Relaxed structures from a DFT study of (CH3)3CNH2 adsorbed on Ir(111) precovered with 11.6 F per nm²

They can include metastable forms and reference structures, such as a clean host or a free molecule. Learned potentials proposed many of the starting structures, and made any amorphous part.

A slab (C4F12H11Ir96N), relaxed in rev-vdW-DF2 with the first 64 atoms held:
124
Lattice="10.9144 0 0 -5.4572 9.4522 0 0 0 30" pbc="T T F"
Ir 1.364 0.788 6
Ir 4.093 0.788 6
Ir 6.822 0.788 6
Ir 9.55 0.788 6
Ir 0 3.151 6
Ir 2.729 3.151 6
Ir 5.457 3.151 6
Ir 8.186 3.151 6
Ir -1.364 5.514 6
Ir 1.364 5.514 6
Ir 4.093 5.514 6
Ir 6.822 5.514 6
Ir -2.729 7.877 6
Ir 0 7.877 6
Ir 2.729 7.877 6
Ir 5.457 7.877 6
Ir 0 0 8.228
Ir 2.729 0 8.228
Ir 5.457 0 8.228
Ir 8.186 0 8.228
Ir -1.364 2.363 8.228
Ir 1.364 2.363 8.228
Ir 4.093 2.363 8.228
Ir 6.822 2.363 8.228
Ir -2.729 4.726 8.228
Ir 0 4.726 8.228
Ir 2.729 4.726 8.228
Ir 5.457 4.726 8.228
Ir -4.093 7.089 8.228
Ir -1.364 7.089 8.228
Ir 1.364 7.089 8.228
Ir 4.093 7.089 8.228
Ir 0 1.575 10.456
Ir 2.729 1.575 10.456
Ir 5.457 1.575 10.456
Ir 8.186 1.575 10.456
Ir -1.364 3.938 10.456
Ir 1.364 3.938 10.456
Ir 4.093 3.938 10.456
Ir 6.822 3.938 10.456
Ir -2.729 6.301 10.456
Ir 0 6.301 10.456
Ir 2.729 6.301 10.456
Ir 5.457 6.301 10.456
Ir -4.093 8.665 10.456
Ir -1.364 8.665 10.456
Ir 1.364 8.665 10.456
Ir 4.093 8.665 10.456
Ir 1.364 0.788 12.684
Ir 4.093 0.788 12.684
Ir 6.822 0.788 12.684
Ir 9.55 0.788 12.684
Ir 0 3.151 12.684
Ir 2.729 3.151 12.684
Ir 5.457 3.151 12.684
Ir 8.186 3.151 12.684
Ir -1.364 5.514 12.684
Ir 1.364 5.514 12.684
Ir 4.093 5.514 12.684
Ir 6.822 5.514 12.684
Ir -2.729 7.877 12.684
Ir 0 7.877 12.684
Ir 2.729 7.877 12.684
Ir 5.457 7.877 12.684
Ir 2.736 0 14.945
Ir 8.188 0 14.939
Ir -1.362 2.357 14.885
Ir 1.383 2.364 14.923
Ir 4.101 2.353 14.949
Ir 6.828 2.353 14.938
Ir 0.018 4.733 14.924
Ir 2.738 4.722 14.941
Ir 5.455 4.703 14.914
Ir 8.177 4.729 14.915
Ir -4.074 7.095 14.91
Ir -1.353 7.085 14.946
Ir 1.365 7.089 14.948
Ir 4.081 7.089 14.912
Ir 5.462 9.433 14.917
Ir 0.01 9.45 14.951
Ir 5.465 6.295 17.029
Ir -0.008 1.576 17.055
Ir 2.72 1.57 17.091
Ir 5.478 1.572 17.096
Ir -1.362 3.921 17.052
Ir 1.355 3.925 17.091
Ir 4.106 3.946 17.096
Ir 6.829 3.944 17.083
Ir -2.741 6.284 17.086
Ir -0.001 6.284 17.098
Ir 2.755 6.292 17.092
Ir 4.111 8.649 17.086
Ir -4.106 8.652 17.09
Ir -1.36 8.658 17.097
Ir 1.381 8.668 17.093
Ir 8.24 1.594 17.16
F 2.704 1.566 19.003
F 5.49 1.579 19.023
H 0.168 1.742 18.98
F 1.351 3.916 19.014
H -1.128 3.975 18.975
F 4.11 3.963 19.001
F 6.739 3.962 19.024
F -2.773 6.279 19.007
F -0.007 6.266 19.007
F 2.77 6.279 18.998
F -4.122 8.615 19.009
F 4.086 8.557 19.026
F -1.358 8.656 18.995
F 1.399 8.667 19.021
N 8.254 1.598 19.29
H 8.167 0.589 19.514
H 7.335 2.023 19.516
C -0.263 1.543 20.024
C -1.512 3.705 20.021
H -0.259 0.461 20.166
C 9.301 2.205 20.206
H -2.447 4.25 20.164
H 0.508 2.029 20.637
H -0.704 4.131 20.631
C 8.8 1.919 21.637
H 8.709 0.836 21.805
H 7.821 2.392 21.805
H 9.511 2.325 22.369

A slab (C4F12H11Ir96N), relaxed in rev-vdW-DF2 with the first 64 atoms held:
124
Lattice="10.9144 0 0 -5.4572 9.4522 0 0 0 30" pbc="T T F"
Ir 1.364 0.788 6
Ir 4.093 0.788 6
Ir 6.822 0.788 6
Ir 9.55 0.788 6
Ir 0 3.151 6
Ir 2.729 3.151 6
Ir 5.457 3.151 6
Ir 8.186 3.151 6
Ir -1.364 5.514 6
Ir 1.364 5.514 6
Ir 4.093 5.514 6
Ir 6.822 5.514 6
Ir -2.729 7.877 6
Ir 0 7.877 6
Ir 2.729 7.877 6
Ir 5.457 7.877 6
Ir 0 0 8.228
Ir 2.729 0 8.228
Ir 5.457 0 8.228
Ir 8.186 0 8.228
Ir -1.364 2.363 8.228
Ir 1.364 2.363 8.228
Ir 4.093 2.363 8.228
Ir 6.822 2.363 8.228
Ir -2.729 4.726 8.228
Ir 0 4.726 8.228
Ir 2.729 4.726 8.228
Ir 5.457 4.726 8.228
Ir -4.093 7.089 8.228
Ir -1.364 7.089 8.228
Ir 1.364 7.089 8.228
Ir 4.093 7.089 8.228
Ir 0 1.575 10.456
Ir 2.729 1.575 10.456
Ir 5.457 1.575 10.456
Ir 8.186 1.575 10.456
Ir -1.364 3.938 10.456
Ir 1.364 3.938 10.456
Ir 4.093 3.938 10.456
Ir 6.822 3.938 10.456
Ir -2.729 6.301 10.456
Ir 0 6.301 10.456
Ir 2.729 6.301 10.456
Ir 5.457 6.301 10.456
Ir -4.093 8.665 10.456
Ir -1.364 8.665 10.456
Ir 1.364 8.665 10.456
Ir 4.093 8.665 10.456
Ir 1.364 0.788 12.684
Ir 4.093 0.788 12.684
Ir 6.822 0.788 12.684
Ir 9.55 0.788 12.684
Ir 0 3.151 12.684
Ir 2.729 3.151 12.684
Ir 5.457 3.151 12.684
Ir 8.186 3.151 12.684
Ir -1.364 5.514 12.684
Ir 1.364 5.514 12.684
Ir 4.093 5.514 12.684
Ir 6.822 5.514 12.684
Ir -2.729 7.877 12.684
Ir 0 7.877 12.684
Ir 2.729 7.877 12.684
Ir 5.457 7.877 12.684
Ir 0.021 0.007 14.921
Ir 8.193 0.003 14.879
Ir -1.352 2.363 14.94
Ir 1.374 2.365 14.948
Ir 4.087 2.373 14.917
Ir 6.842 2.371 14.903
Ir -2.719 4.723 14.948
Ir 2.736 4.722 14.949
Ir 5.468 4.721 14.947
Ir -4.087 7.085 14.947
Ir -1.36 7.08 14.945
Ir 1.37 7.068 14.924
Ir 4.1 7.072 14.924
Ir -2.725 9.447 14.942
Ir -0.01 9.44 14.879
Ir 0.008 4.72 14.952
Ir 5.492 1.552 17.02
Ir 1.374 8.691 17.048
Ir 0.007 1.564 17.089
Ir 2.77 1.568 17.094
Ir -1.361 3.93 17.092
Ir 1.382 3.936 17.097
Ir 4.119 3.915 17.098
Ir 6.826 3.902 17.098
Ir -2.725 6.297 17.094
Ir 0.017 6.315 17.099
Ir 2.734 6.324 17.095
Ir 5.452 6.308 17.095
Ir -4.101 8.667 17.091
Ir -1.333 8.677 17.09
Ir 4.076 8.674 17.051
Ir 8.18 1.531 17.167
F 0.06 1.609 19.028
F 2.813 1.563 19.002
F 6.797 3.844 19.048
F -1.342 3.943 19.017
F 1.392 3.943 18.994
F 4.13 3.895 19.004
F -2.727 6.291 18.992
F 0.033 6.339 19.008
F 2.723 6.348 19.017
F 5.44 6.323 19.005
H 1.373 8.547 19.043
H 3.936 8.516 19.03
F -4.112 8.669 19.002
F -1.325 8.687 19.009
N 8.282 1.588 19.287
H 9.218 2.004 19.456
H 7.6 2.336 19.529
H 5.949 0.409 19.946
C 1.349 9.176 19.993
C 3.851 8.921 20.093
C 8.13 0.417 20.229
H 4.819 9.377 20.319
H 3.699 7.999 20.669
H 1.149 8.395 20.741
C 8.14 1.028 21.645
H 9.066 1.597 21.813
H 7.28 1.7 21.785
H 8.082 0.228 22.396

A slab (C4F12H11Ir96N), relaxed in rev-vdW-DF2 with the first 64 atoms held:
124
Lattice="10.9144 0 0 -5.4572 9.4522 0 0 0 30" pbc="T T F"
Ir 1.364 0.788 6
Ir 4.093 0.788 6
Ir 6.822 0.788 6
Ir 9.55 0.788 6
Ir 0 3.151 6
Ir 2.729 3.151 6
Ir 5.457 3.151 6
Ir 8.186 3.151 6
Ir -1.364 5.514 6
Ir 1.364 5.514 6
Ir 4.093 5.514 6
Ir 6.822 5.514 6
Ir -2.729 7.877 6
Ir 0 7.877 6
Ir 2.729 7.877 6
Ir 5.457 7.877 6
Ir 0 0 8.228
Ir 2.729 0 8.228
Ir 5.457 0 8.228
Ir 8.186 0 8.228
Ir -1.364 2.363 8.228
Ir 1.364 2.363 8.228
Ir 4.093 2.363 8.228
Ir 6.822 2.363 8.228
Ir -2.729 4.726 8.228
Ir 0 4.726 8.228
Ir 2.729 4.726 8.228
Ir 5.457 4.726 8.228
Ir -4.093 7.089 8.228
Ir -1.364 7.089 8.228
Ir 1.364 7.089 8.228
Ir 4.093 7.089 8.228
Ir 0 1.575 10.456
Ir 2.729 1.575 10.456
Ir 5.457 1.575 10.456
Ir 8.186 1.575 10.456
Ir -1.364 3.938 10.456
Ir 1.364 3.938 10.456
Ir 4.093 3.938 10.456
Ir 6.822 3.938 10.456
Ir -2.729 6.301 10.456
Ir 0 6.301 10.456
Ir 2.729 6.301 10.456
Ir 5.457 6.301 10.456
Ir -4.093 8.665 10.456
Ir -1.364 8.665 10.456
Ir 1.364 8.665 10.456
Ir 4.093 8.665 10.456
Ir 1.364 0.788 12.684
Ir 4.093 0.788 12.684
Ir 6.822 0.788 12.684
Ir 9.55 0.788 12.684
Ir 0 3.151 12.684
Ir 2.729 3.151 12.684
Ir 5.457 3.151 12.684
Ir 8.186 3.151 12.684
Ir -1.364 5.514 12.684
Ir 1.364 5.514 12.684
Ir 4.093 5.514 12.684
Ir 6.822 5.514 12.684
Ir -2.729 7.877 12.684
Ir 0 7.877 12.684
Ir 2.729 7.877 12.684
Ir 5.457 7.877 12.684
Ir 0.01 0.015 14.888
Ir 5.444 0.011 14.926
Ir 8.182 0.006 14.88
Ir -1.364 2.364 14.941
Ir 6.821 2.364 14.941
Ir -2.718 4.709 14.941
Ir 2.733 4.722 14.948
Ir -4.064 7.074 14.878
Ir -1.345 7.087 14.94
Ir 1.363 7.074 14.925
Ir 4.089 7.079 14.89
Ir 2.724 0.002 14.953
Ir 1.369 2.366 14.951
Ir 4.09 2.37 14.952
Ir 0.006 4.719 14.951
Ir 5.459 4.727 14.955
Ir 4.07 8.68 17.016
Ir 0.001 1.544 17.093
Ir 2.722 1.559 17.102
Ir 5.466 1.573 17.089
Ir -1.363 3.918 17.091
Ir 1.376 3.939 17.098
Ir 6.827 3.943 17.095
Ir 4.106 3.961 17.101
Ir -2.709 6.292 17.072
Ir 0.024 6.313 17.096
Ir 2.764 6.329 17.095
Ir 5.487 6.331 17.057
Ir -4.105 8.632 17.058
Ir -1.363 8.665 17.094
Ir 1.38 8.673 17.065
Ir 8.188 1.525 17.168
F 6.021 7.554 18.771
H 1.554 8.376 18.95
F 2.713 1.532 19.007
F 0.038 1.573 19.029
F 5.412 1.673 19.019
F -1.347 3.903 19.018
F 1.386 3.948 18.996
F 4.123 3.999 19.004
F 6.821 3.961 19.029
F -2.683 6.274 18.979
F 0.048 6.325 19.006
F 2.833 6.363 19.026
F -1.41 8.657 19.011
H 4.071 8.647 19.104
N 8.154 1.541 19.3
H 9.004 2.088 19.53
H 7.348 2.162 19.499
C 1.433 8.917 19.959
H 0.464 9.415 19.984
C 8.086 0.35 20.241
C 3.905 8.992 20.165
H 10.261 0.095 20.451
H 1.431 8.028 20.607
H 3.818 8.059 20.735
C 7.925 0.956 21.649
H 6.989 1.528 21.723
H 8.771 1.621 21.88
H 7.903 0.153 22.398
